Relaxed structures from a DFT study of CH3 adsorbed on Si-terminated MnP-type RhSi(011) (axes b < a < c)

They can include metastable forms and reference structures, such as a clean host or a free molecule. Learned potentials proposed many of the starting structures, and made any amorphous part.

A slab (CH3Rh48Si48), relaxed in rev-vdW-DF2 with the first 48 atoms held:
100
Lattice="13.2151 0 0 -5.5688 11.9845 0 0 0 22.5" pbc="T T F"
Si 12.645 1.027 6
Si 5.431 1.414 6
Si 7.949 4.023 6
Si 0.735 4.41 6
Si 3.253 7.019 6
Si 9.255 7.406 6
Si -1.443 10.016 6
Si 4.559 10.403 6
Rh 10.353 0.718 6.726
Rh 1.421 2.201 6.726
Rh 5.657 3.714 6.726
Rh 9.94 5.197 6.726
Rh 0.961 6.71 6.726
Rh 5.244 8.194 6.726
Rh -3.735 9.707 6.726
Rh 0.548 11.19 6.726
Rh 3.475 0.243 6.992
Rh 7.711 1.756 6.992
Rh -1.221 3.239 6.992
Rh 3.015 4.752 6.992
Rh 7.298 6.235 6.992
Rh -1.681 7.748 6.992
Rh 2.602 9.231 6.992
Rh 6.838 10.744 6.992
Si 3.701 2.543 7.718
Si 9.702 2.93 7.718
Si -0.995 5.539 7.718
Si 5.006 5.926 7.718
Si 7.524 8.535 7.718
Si 0.31 8.922 7.718
Si 2.828 11.531 7.718
Si -4.386 11.918 7.718
Si 0.161 2.173 8.795
Si 6.162 2.559 8.795
Si 8.68 5.169 8.795
Si 1.466 5.556 8.795
Si 3.984 8.165 8.795
Si -3.23 8.552 8.795
Si -0.712 11.161 8.795
Si 5.289 11.548 8.795
Rh 6.848 0.35 9.521
Rh 11.084 1.863 9.521
Rh 2.152 3.346 9.521
Rh 6.388 4.859 9.521
Rh -2.544 6.343 9.521
Rh 1.692 7.856 9.521
Rh 5.975 9.339 9.521
Rh -3.004 10.852 9.521
Rh 4.224 1.395 9.731
Rh 8.437 2.92 9.722
Rh -0.471 4.39 9.71
Rh 3.744 5.916 9.73
Rh 8.048 7.387 9.731
Rh -0.951 8.911 9.732
Rh 3.351 10.382 9.726
Rh 7.565 11.915 9.728
Si 9.132 0.721 10.482
Si 1.926 1.084 10.476
Si 4.426 3.704 10.48
Si 10.451 4.074 10.467
Si -0.269 6.695 10.485
Si 5.753 7.073 10.479
Si 8.249 9.702 10.475
Si 1.055 10.075 10.487
Si 5.624 0.466 11.669
Si 11.645 0.83 11.722
Si 0.916 3.468 11.656
Si 7.008 3.778 11.661
Si 9.443 6.443 11.675
Si 2.31 6.788 11.667
Si 4.737 9.442 11.658
Si -2.376 9.778 11.666
Rh 7.726 1.569 12.234
Rh -1.375 3.179 12.203
Rh 6.831 10.574 12.245
Rh 3.312 0.171 12.25
Rh 3.015 4.577 12.261
Rh 7.138 6.157 12.253
Rh -1.687 7.562 12.261
Rh 2.433 9.156 12.259
Rh 4.138 11.605 12.449
Rh 0.704 1.169 12.488
Rh 5.014 2.64 12.498
Rh 9.225 4.131 12.456
Rh 0.319 5.641 12.506
Rh 4.541 7.159 12.501
Rh 8.837 8.633 12.49
Rh -0.156 10.165 12.507
Si 2.702 2.343 13.035
Si 5.244 4.945 13.039
Si 0.538 7.945 13.045
Si 6.538 8.341 13.033
Si -4.158 10.944 13.022
Si -1.992 5.3 13.056
Si 1.852 11.348 13.064
Si 9.936 1.942 13.322
C 10.203 1.805 15.189
H 11.203 1.387 15.385
H 9.447 1.149 15.646
H 10.145 2.802 15.651

A slab (CH3Rh48Si48), relaxed in rev-vdW-DF2 with the first 48 atoms held:
100
Lattice="13.2151 0 0 -5.5688 11.9845 0 0 0 22.5" pbc="T T F"
Si 12.645 1.027 6
Si 5.431 1.414 6
Si 7.949 4.023 6
Si 0.735 4.41 6
Si 3.253 7.019 6
Si 9.255 7.406 6
Si -1.443 10.016 6
Si 4.559 10.403 6
Rh 10.353 0.718 6.726
Rh 1.421 2.201 6.726
Rh 5.657 3.714 6.726
Rh 9.94 5.197 6.726
Rh 0.961 6.71 6.726
Rh 5.244 8.194 6.726
Rh -3.735 9.707 6.726
Rh 0.548 11.19 6.726
Rh 3.475 0.243 6.992
Rh 7.711 1.756 6.992
Rh -1.221 3.239 6.992
Rh 3.015 4.752 6.992
Rh 7.298 6.235 6.992
Rh -1.681 7.748 6.992
Rh 2.602 9.231 6.992
Rh 6.838 10.744 6.992
Si 3.701 2.543 7.718
Si 9.702 2.93 7.718
Si -0.995 5.539 7.718
Si 5.006 5.926 7.718
Si 7.524 8.535 7.718
Si 0.31 8.922 7.718
Si 2.828 11.531 7.718
Si -4.386 11.918 7.718
Si 0.161 2.173 8.795
Si 6.162 2.559 8.795
Si 8.68 5.169 8.795
Si 1.466 5.556 8.795
Si 3.984 8.165 8.795
Si -3.23 8.552 8.795
Si -0.712 11.161 8.795
Si 5.289 11.548 8.795
Rh 6.848 0.35 9.521
Rh 11.084 1.863 9.521
Rh 2.152 3.346 9.521
Rh 6.388 4.859 9.521
Rh -2.544 6.343 9.521
Rh 1.692 7.856 9.521
Rh 5.975 9.339 9.521
Rh -3.004 10.852 9.521
Rh 4.225 1.395 9.731
Rh 8.441 2.919 9.732
Rh -0.472 4.39 9.726
Rh 3.742 5.923 9.728
Rh 8.047 7.387 9.731
Rh -0.955 8.913 9.721
Rh 3.352 10.382 9.71
Rh 7.567 11.909 9.73
Si 9.123 0.703 10.484
Si 1.93 1.081 10.48
Si 4.426 3.709 10.474
Si 10.447 4.083 10.487
Si -0.26 6.713 10.481
Si 5.749 7.076 10.476
Si 8.249 9.697 10.48
Si 1.059 10.066 10.467
Si 5.619 0.451 11.675
Si 11.702 0.796 11.667
Si 0.914 3.45 11.659
Si 7.016 3.787 11.666
Si 9.447 6.459 11.67
Si 2.253 6.822 11.722
Si 4.739 9.461 11.656
Si -2.384 9.771 11.662
Rh 3.008 4.582 12.245
Rh -1.666 7.561 12.233
Rh 2.448 9.171 12.204
Rh 3.315 0.165 12.254
Rh 7.704 1.57 12.261
Rh -1.39 3.164 12.259
Rh 7.136 6.163 12.251
Rh 6.838 10.57 12.261
Rh 0.314 5.614 12.449
Rh 0.718 1.167 12.501
Rh 5.014 2.641 12.49
Rh 9.236 4.173 12.507
Rh 4.528 7.162 12.488
Rh 8.837 8.633 12.498
Rh -0.167 10.123 12.457
Rh 4.142 11.634 12.506
Si 9.93 1.953 13.045
Si 2.715 2.349 13.033
Si 5.234 4.953 13.023
Si 6.526 8.335 13.035
Si -4.149 10.938 13.04
Si -1.971 5.356 13.064
Si 1.831 11.293 13.056
Si 0.545 7.936 13.321
C 0.811 7.792 15.187
H 1.794 7.336 15.384
H 0.031 7.169 15.647
H 0.794 8.791 15.649
